Relaxed point defects in Mg2RhSi (P63/mmc)

Each is one defect in a periodic cell, named by the atoms that it adds and removes. Nearby atoms may have rearranged, and its site needn't be the most stable one. Unless it was free, the lattice is the bulk crystal's, which may come from another functional.

One Mg vacancy (Mg27Rh14Si14), relaxed in r2SCAN:
55
Lattice="4.1662 0 -8.8721 2.0831 10.8241 0 8.3324 -7.2161 0" pbc="T T T"
Mg 8.318 -2.386 -8.092
Mg 12.478 -2.348 -8.058
Mg 6.33 1.224 -8.09
Mg 10.354 1.217 -8.105
Mg 8.393 4.747 -8.117
Mg 12.473 4.795 -8.063
Mg 6.225 8.385 -8.127
Rh 4.172 2.411 -6.832
Si 10.411 -3.609 -6.706
Si 4.18 0.001 -6.728
Si 6.25 3.622 -6.703
Si 8.33 7.208 -6.651
Rh 6.257 -1.203 -6.644
Rh 10.406 -1.198 -6.62
Si 12.493 -0.019 -6.552
Rh 8.332 2.409 -6.584
Rh 12.502 2.407 -6.626
Rh 6.242 6.022 -6.642
Rh 10.414 6.004 -6.641
Si 8.301 0.012 -6.53
Si 10.443 3.621 -6.533
Mg 8.373 -2.463 -5.168
Mg 10.418 1.203 -5.198
Mg 8.265 4.804 -5.171
Mg 6.275 8.486 -5.184
Mg 10.815 -5.806 -4.967
Mg 5.875 1.435 -4.97
Mg 4.15 4.359 -4.957
Mg 8.348 -4.914 -3.735
Mg 10.47 -1.171 -3.707
Mg 6.328 -1.138 -3.735
Mg 8.327 2.339 -3.706
Mg 6.152 6.056 -3.739
Mg 4.118 9.651 -3.707
Si 4.167 0.029 -2.354
Si 2.11 3.587 -2.378
Si 6.226 3.598 -2.351
Si 6.252 -3.607 -2.309
Rh 8.342 -2.415 -2.264
Rh 8.317 4.81 -2.262
Rh 4.17 -2.391 -2.25
Si 8.355 -0.022 -2.165
Rh 2.053 1.182 -2.22
Rh 6.279 1.183 -2.198
Rh 10.413 1.2 -2.191
Si 10.387 3.599 -2.189
Rh 4.172 4.845 -2.207
Si 4.169 7.242 -2.175
Mg 4.16 2.406 -1.007
Mg 8.339 -4.779 -0.767
Mg 2.095 -1.174 -0.763
Mg 6.223 -1.219 -0.79
Mg 8.291 2.427 -0.762
Mg 2.1 5.938 -0.761
Mg 6.284 6.017 -0.791

One Rh vacancy (Mg28Rh13Si14), relaxed in r2SCAN:
55
Lattice="4.1662 0 -8.8721 2.0831 10.8241 0 8.3324 -7.2161 0" pbc="T T T"
Mg 12.507 -2.492 -8.1
Mg 8.293 -2.389 -8.114
Mg 6.146 1.238 -8.105
Mg 10.433 1.192 -8.121
Mg 12.562 4.846 -8.099
Mg 8.358 4.856 -8.115
Mg 6.258 8.381 -8.101
Si 10.331 -3.556 -6.667
Rh 6.255 -1.171 -6.655
Rh 10.444 -1.206 -6.655
Si 4.158 -0.102 -6.655
Si 8.36 -0.006 -6.66
Rh 8.313 2.383 -6.66
Rh 12.487 2.427 -6.65
Si 6.332 3.65 -6.667
Si 10.39 3.589 -6.654
Rh 6.217 6.003 -6.651
Rh 10.439 5.993 -6.652
Si 12.494 0.026 -6.639
Si 8.334 7.218 -6.646
Mg 10.513 -5.97 -5.213
Mg 8.304 -2.378 -5.194
Mg 6.166 1.249 -5.225
Mg 10.409 1.211 -5.188
Mg 4.159 4.704 -5.215
Mg 8.336 4.825 -5.195
Mg 6.268 8.384 -5.187
Mg 8.366 -4.816 -3.739
Mg 6.234 -1.155 -3.669
Mg 10.438 -1.206 -3.679
Mg 8.295 2.394 -3.674
Mg 6.208 5.98 -3.672
Mg 4.184 9.63 -3.679
Mg 4.183 2.398 -3.507
Si 6.239 -3.603 -2.295
Si 10.411 3.597 -2.27
Rh 4.163 -2.406 -2.22
Rh 8.33 -2.404 -2.249
Si 4.166 -0.011 -2.166
Si 8.334 0 -2.218
Rh 2.081 1.202 -2.217
Rh 6.25 1.201 -2.183
Rh 10.414 1.201 -2.222
Si 2.082 3.616 -2.219
Si 6.255 3.609 -2.162
Rh 4.166 4.81 -2.189
Rh 8.33 4.809 -2.248
Si 4.164 7.219 -2.201
Mg 8.306 -4.81 -0.923
Mg 2.054 -1.184 -0.77
Mg 6.269 -1.238 -0.761
Mg 8.358 2.417 -0.761
Mg 2.062 6 -0.771
Mg 6.289 6.029 -0.772
Mg 4.14 2.403 -0.688

One Si vacancy (Mg28Rh14Si13), relaxed in r2SCAN:
55
Lattice="4.1662 0 -8.8721 2.0831 10.8241 0 8.3324 -7.2161 0" pbc="T T T"
Mg 8.343 -2.418 -8.124
Mg 12.493 -2.399 -8.128
Mg 6.101 1.128 -8.085
Mg 10.407 1.19 -8.123
Mg 12.638 4.721 -8.079
Mg 8.338 4.809 -8.14
Mg 6.245 8.59 -8.086
Si 10.406 -3.62 -6.658
Rh 6.352 -1.272 -6.659
Rh 10.413 -1.206 -6.66
Si 8.325 0.007 -6.662
Si 12.506 -0.006 -6.659
Rh 12.384 2.346 -6.653
Rh 8.323 2.405 -6.657
Rh 4.171 2.53 -6.657
Si 6.263 3.619 -6.656
Si 10.398 3.612 -6.651
Rh 6.252 6.018 -6.656
Rh 10.417 6.002 -6.657
Si 8.333 7.197 -6.659
Mg 10.561 -6.101 -5.225
Mg 8.353 -2.41 -5.191
Mg 6.097 1.127 -5.226
Mg 10.397 1.182 -5.19
Mg 4.159 4.825 -5.196
Mg 8.329 4.815 -5.175
Mg 6.25 8.562 -5.223
Mg 8.394 -4.841 -3.708
Mg 6.289 -1.222 -3.67
Mg 8.278 2.375 -3.709
Mg 6.238 6.058 -3.691
Mg 4.123 9.587 -3.662
Mg 10.423 -1.204 -3.644
Mg 4.152 2.455 -3.644
Si 6.264 -3.615 -2.25
Si 4.16 -0.009 -2.265
Rh 4.179 -2.412 -2.227
Rh 8.343 -2.404 -2.22
Si 8.324 -0.002 -2.221
Rh 2.076 1.194 -2.221
Rh 6.226 1.199 -2.226
Rh 10.405 1.203 -2.216
Si 2.086 3.617 -2.19
Si 6.238 3.61 -2.219
Si 10.405 3.6 -2.209
Rh 4.168 4.821 -2.192
Rh 8.333 4.801 -2.246
Si 4.172 7.215 -2.193
Mg 8.32 -4.78 -0.798
Mg 2.123 -1.214 -0.782
Mg 6.24 -1.208 -0.78
Mg 8.29 2.384 -0.798
Mg 4.12 2.361 -0.735
Mg 6.312 5.987 -0.748
Mg 2.076 6.076 -0.722
